Relaxed structures: Fd-3m Gd2Sn2O7(110) on Pnma GdGaO3(100)

1 cell of Gd2Sn2O7(110) on 2 of GdGaO3(100), with [1-10] along [010]; the film is strained by +2.8% and +1.4% in the plane and −1.4% along its normal. The learned potential PET-MAD placed the film on the substrate, for up to three pairs of terminations. DFT then relaxed up to 6 Å on each side of the interface, with the rest of the substrate held and the rest of the film rigid, and the same atoms of each slab alone.

The interface (28 Ga, 48 Gd, 154 O and 20 Sn atoms), relaxed in r2SCAN+rVV10:
250
Lattice="0 7.5784 0 -10.5705 0 0 0 0 51.2" pbc="T T F"
O -7.02 0.148 6.653
O -1.735 0.148 6.653
O -7.021 3.644 6.651
O -1.736 3.644 6.651
O -10.012 1.896 7.264
O -4.726 1.896 7.264
Gd -7.769 5.686 7.282
Gd -2.484 5.686 7.282
Ga -5.401 0.13 7.618
Ga -0.116 0.13 7.618
Ga -5.403 3.662 7.616
Ga -0.117 3.662 7.616
O -5.602 5.684 7.614
O -0.316 5.684 7.614
Gd -7.876 1.897 7.741
Gd -2.591 1.897 7.741
O -9.004 4.185 8.583
O -3.719 4.185 8.583
O -9.005 7.183 8.582
O -3.719 7.183 8.582
O -6.291 0.395 9.286
O -1.006 0.395 9.286
O -6.295 3.39 9.283
O -1.009 3.39 9.283
Gd -10.424 5.684 9.899
Gd -5.139 5.684 9.899
O -8.491 1.895 10.053
O -3.206 1.895 10.053
Ga -7.94 0.022 10.252
Ga -2.655 0.022 10.252
Ga -7.94 3.769 10.252
Ga -2.655 3.769 10.252
O -7.388 5.684 10.381
O -2.103 5.684 10.381
Gd -5.368 1.895 10.665
Gd -0.083 1.895 10.665
O -9.503 4.203 11.387
O -4.218 4.203 11.387
O -9.502 7.164 11.388
O -4.216 7.164 11.388
O -6.88 0.392 11.924
O -1.595 0.392 11.924
O -6.88 3.397 11.924
O -1.595 3.397 11.924
Gd -8.016 5.684 12.682
Gd -2.731 5.684 12.682
O -10.043 1.895 12.864
O -4.758 1.895 12.864
Ga -5.285 0 13.03
Ga 0 0 13.03
Ga -5.285 3.789 13.03
Ga 0 3.789 13.03
O -5.813 5.684 13.195
O -0.527 5.684 13.195
Gd -7.84 1.895 13.377
Gd -2.554 1.895 13.377
O -8.975 4.181 14.135
O -3.69 4.181 14.135
O -8.975 7.186 14.135
O -3.69 7.186 14.135
O -6.333 0.392 14.689
O -1.048 0.392 14.689
O -6.333 3.397 14.689
O -1.048 3.397 14.689
Gd -10.482 5.684 15.446
Gd -5.197 5.684 15.446
O -8.455 1.895 15.628
O -3.17 1.895 15.628
Ga -7.928 0 15.794
Ga -2.643 0 15.794
Ga -7.928 3.789 15.794
Ga -2.643 3.789 15.794
O -7.4 5.684 15.96
O -2.115 5.684 15.96
Gd -5.374 1.895 16.142
Gd -0.088 1.895 16.142
O -9.523 4.181 16.899
O -4.238 4.181 16.899
O -9.523 7.186 16.899
O -4.238 7.186 16.899
O -6.88 0.392 17.453
O -1.595 0.392 17.453
O -6.88 3.397 17.453
O -1.595 3.397 17.453
Gd -8.016 5.684 18.21
Gd -2.731 5.684 18.21
O -10.043 1.895 18.392
O -4.758 1.895 18.392
Ga -5.285 0 18.558
Ga 0 0 18.558
Ga -5.285 3.789 18.558
Ga 0 3.789 18.558
O -5.813 5.684 18.724
O -0.527 5.684 18.724
Gd -7.84 1.895 18.906
Gd -2.554 1.895 18.906
O -8.975 4.181 19.663
O -3.69 4.181 19.663
O -8.975 7.186 19.663
O -3.69 7.186 19.663
O -6.341 0.394 20.22
O -1.051 0.412 20.219
O -6.34 3.398 20.222
O -1.055 3.383 20.221
Gd -10.447 5.683 20.94
Gd -5.225 5.667 20.951
O -8.453 1.894 21.166
O -3.133 1.892 21.238
Ga -2.65 3.802 21.298
Ga -2.646 7.575 21.289
Ga -7.904 0.004 21.364
Ga -7.901 3.778 21.378
O -2.107 5.693 21.411
O -7.408 5.68 21.582
Gd -5.4 1.901 21.716
Gd -0.085 1.899 21.714
O -4.278 4.129 22.345
O -4.284 7.206 22.332
O -9.53 4.143 22.377
O -9.536 7.231 22.373
O -6.87 0.447 23.024
O -1.548 0.352 23.033
O -6.865 3.314 23.035
O -1.546 3.477 23.015
Gd -2.619 5.72 23.645
Gd -8.067 5.682 23.904
Ga -10.433 7.492 24.048
Ga -5.299 7.475 23.997
O -10.315 1.905 24.126
O -4.763 1.882 24.071
Ga -5.303 3.829 24.082
Ga -10.402 3.879 24.06
Gd -2.562 1.969 24.324
O -0.475 5.678 24.294
O -5.893 5.657 24.354
Gd -7.902 1.863 24.709
O -3.655 4.275 24.946
O -3.616 7.281 24.937
O -8.851 3.937 25.102
O -8.901 7.398 25.104
O -6.26 0.282 25.859
O -6.162 3.222 25.918
Gd -4.654 5.725 26.386
Sn -4.909 1.654 26.469
O -3.015 2.419 26.553
O -4.016 0.053 27.447
O -2.72 5.302 27.763
O -8.629 1.659 28.113
Gd -7.492 3.602 28.127
O -6.054 5.445 28.133
O -8.92 5.453 28.111
Gd -7.571 7.283 28.106
O -5.804 1.859 28.225
Sn -2.196 3.342 28.169
O -1.311 1.49 28.331
Sn -2.312 7.297 28.37
O -0.757 3.778 29.505
O -3.534 3.228 29.637
O -0.833 6.886 29.632
Gd -10.039 1.626 29.833
Sn -10.017 5.381 29.826
Sn -4.86 1.615 29.988
O -3.517 7.471 29.981
Gd -4.983 5.438 30.089
O -6.178 0.034 30.213
O -8.79 3.77 30.239
O -8.824 7.051 30.242
O -6.11 3.268 30.314
O -0.864 1.586 31.742
O -0.398 5.367 31.719
O -8.349 1.621 31.816
O -3.922 1.717 31.777
Sn -7.477 3.498 31.791
Gd -2.179 3.461 31.8
O -3.458 5.34 31.806
O -6.595 5.431 31.782
Gd -2.082 7.211 31.814
Sn -7.493 7.329 31.779
O -6.127 0.008 33.315
O -6.136 3.205 33.315
O -8.784 3.807 33.314
O -8.795 7.002 33.315
Gd -10.103 1.614 33.592
Sn -4.817 1.61 33.59
Sn -10.103 5.401 33.592
Gd -4.817 5.4 33.59
O -3.499 0.017 33.867
O -3.508 3.213 33.867
O -0.842 3.8 33.869
O -0.851 6.994 33.868
O -8.76 1.61 35.409
O -5.748 1.619 35.41
O -1.258 1.608 35.408
Gd -7.459 3.505 35.41
Sn -2.176 3.505 35.411
O -9.172 5.387 35.41
O -6.159 5.401 35.41
O -3.088 5.403 35.412
Gd -7.459 7.293 35.41
Sn -2.175 7.295 35.41
O -3.499 0.018 36.951
O -3.51 3.213 36.953
O -0.842 3.797 36.953
O -0.851 6.994 36.953
Gd -10.102 1.611 37.227
Sn -4.818 1.612 37.229
Sn -10.103 5.399 37.228
Gd -4.817 5.403 37.23
O -6.127 0.01 37.507
O -6.136 3.205 37.506
O -8.784 3.806 37.504
O -8.793 7.002 37.505
O -8.373 1.614 39.049
O -3.887 1.598 39.047
O -0.873 1.611 39.048
Sn -7.46 3.505 39.048
Gd -2.174 3.504 39.048
O -6.543 5.397 39.046
O -3.474 5.399 39.047
O -0.462 5.408 39.047
Sn -7.461 7.294 39.048
Gd -2.173 7.294 39.048
O -8.824 3.787 40.548
O -8.822 7.015 40.549
O -6.125 7.564 40.547
O -6.125 3.234 40.552
Gd -4.913 5.401 40.714
Sn -4.84 1.61 40.8
Gd -10.046 1.615 40.973
Sn -10.033 5.402 41.012
O -3.542 3.267 41.062
O -3.544 7.53 41.067
O -0.833 3.849 41.299
O -0.832 6.953 41.302
O -8.572 1.612 42.532
O -5.76 1.603 42.55
O -1.38 1.611 42.593
Sn -2.298 3.423 42.642
Gd -7.442 3.512 42.623
O -5.991 5.402 42.589
Gd -7.437 7.297 42.622
Sn -2.298 7.375 42.645
O -8.85 5.399 42.718
O -2.906 5.397 42.92
O -3.522 0.078 44.215
O -3.524 3.138 44.212
Gd -4.823 5.405 44.312
Sn -4.99 1.611 44.37
O -6.091 3.36 44.61
O -6.09 7.441 44.615

The strained slab of Fd-3m Gd2Sn2O7(110) alone (20 Gd, 70 O and 20 Sn atoms), relaxed in r2SCAN+rVV10:
110
Lattice="0 7.5784 0 -10.5705 0 0 0 0 32" pbc="T T F"
O -6.047 3.332 6.761
O -6.048 7.447 6.76
Sn -4.944 1.6 7.015
Gd -4.745 5.391 7.032
O -3.487 0.075 7.179
O -3.489 3.126 7.18
O -2.857 5.391 8.429
Gd -7.377 3.494 8.747
O -8.785 5.39 8.667
Gd -7.377 7.286 8.747
O -8.54 1.601 8.793
O -5.676 1.601 8.847
O -1.385 1.602 8.805
Sn -2.284 3.421 8.752
O -5.923 5.39 8.781
Sn -2.284 7.36 8.753
O -0.781 3.836 10.04
O -0.779 6.944 10.04
O -3.519 3.27 10.328
Sn -9.983 5.39 10.343
O -3.52 7.511 10.328
Gd -10.054 1.6 10.357
Sn -4.808 1.601 10.626
Gd -4.903 5.391 10.712
O -8.813 3.755 10.836
O -8.812 7.023 10.838
O -6.111 3.212 10.868
O -6.112 7.57 10.871
O -0.842 1.602 12.302
O -0.397 5.389 12.264
O -8.334 1.601 12.399
O -3.838 1.601 12.372
Sn -7.482 3.478 12.36
Gd -2.088 3.518 12.357
O -6.566 5.39 12.369
O -3.408 5.391 12.4
Sn -7.483 7.302 12.363
Gd -2.089 7.264 12.359
O -6.124 3.195 13.888
O -8.772 3.797 13.886
O -8.783 6.992 13.888
O -6.115 7.576 13.888
Gd -10.09 1.604 14.165
Sn -4.805 1.6 14.163
Sn -10.091 5.391 14.164
Gd -4.805 5.39 14.163
O -3.487 0.007 14.44
O -3.496 3.203 14.44
O -0.83 3.79 14.442
O -0.839 6.984 14.441
O -8.748 1.6 15.982
O -5.735 1.609 15.982
O -1.246 1.598 15.981
Gd -7.446 3.495 15.983
Sn -2.164 3.495 15.983
O -9.16 5.378 15.983
O -6.146 5.391 15.983
O -3.076 5.393 15.984
Gd -7.447 7.283 15.983
Sn -2.162 7.285 15.983
O -3.487 0.008 17.524
O -3.497 3.203 17.525
O -0.83 3.787 17.525
O -0.839 6.984 17.525
Gd -10.09 1.601 17.8
Sn -4.806 1.602 17.802
Sn -10.091 5.389 17.8
Gd -4.805 5.393 17.802
O -6.115 0.001 18.079
O -6.124 3.195 18.078
O -8.772 3.796 18.077
O -8.781 6.992 18.077
O -8.361 1.604 19.622
O -3.875 1.588 19.62
O -0.861 1.602 19.62
Sn -7.448 3.496 19.62
Gd -2.162 3.494 19.62
O -6.531 5.387 19.618
O -3.462 5.389 19.619
O -0.45 5.398 19.62
Sn -7.449 7.284 19.621
Gd -2.161 7.284 19.62
O -6.113 3.224 21.124
O -8.812 3.777 21.12
O -8.809 7.005 21.121
O -6.113 7.554 21.12
Gd -4.901 5.391 21.286
Sn -4.828 1.6 21.373
Gd -10.034 1.605 21.545
O -3.53 3.257 21.634
Sn -10.021 5.392 21.585
O -3.531 7.52 21.639
O -0.82 3.839 21.871
O -0.82 6.943 21.874
O -8.559 1.603 23.105
O -5.748 1.593 23.123
O -1.368 1.601 23.166
Sn -2.286 3.414 23.215
Gd -7.43 3.502 23.196
O -5.978 5.392 23.161
Gd -7.425 7.287 23.194
Sn -2.285 7.365 23.217
O -8.838 5.389 23.29
O -2.894 5.387 23.493
O -3.51 0.068 24.788
O -3.511 3.128 24.784
Sn -4.978 1.601 24.943
Gd -4.811 5.396 24.885
O -6.079 3.35 25.183
O -6.078 7.431 25.187
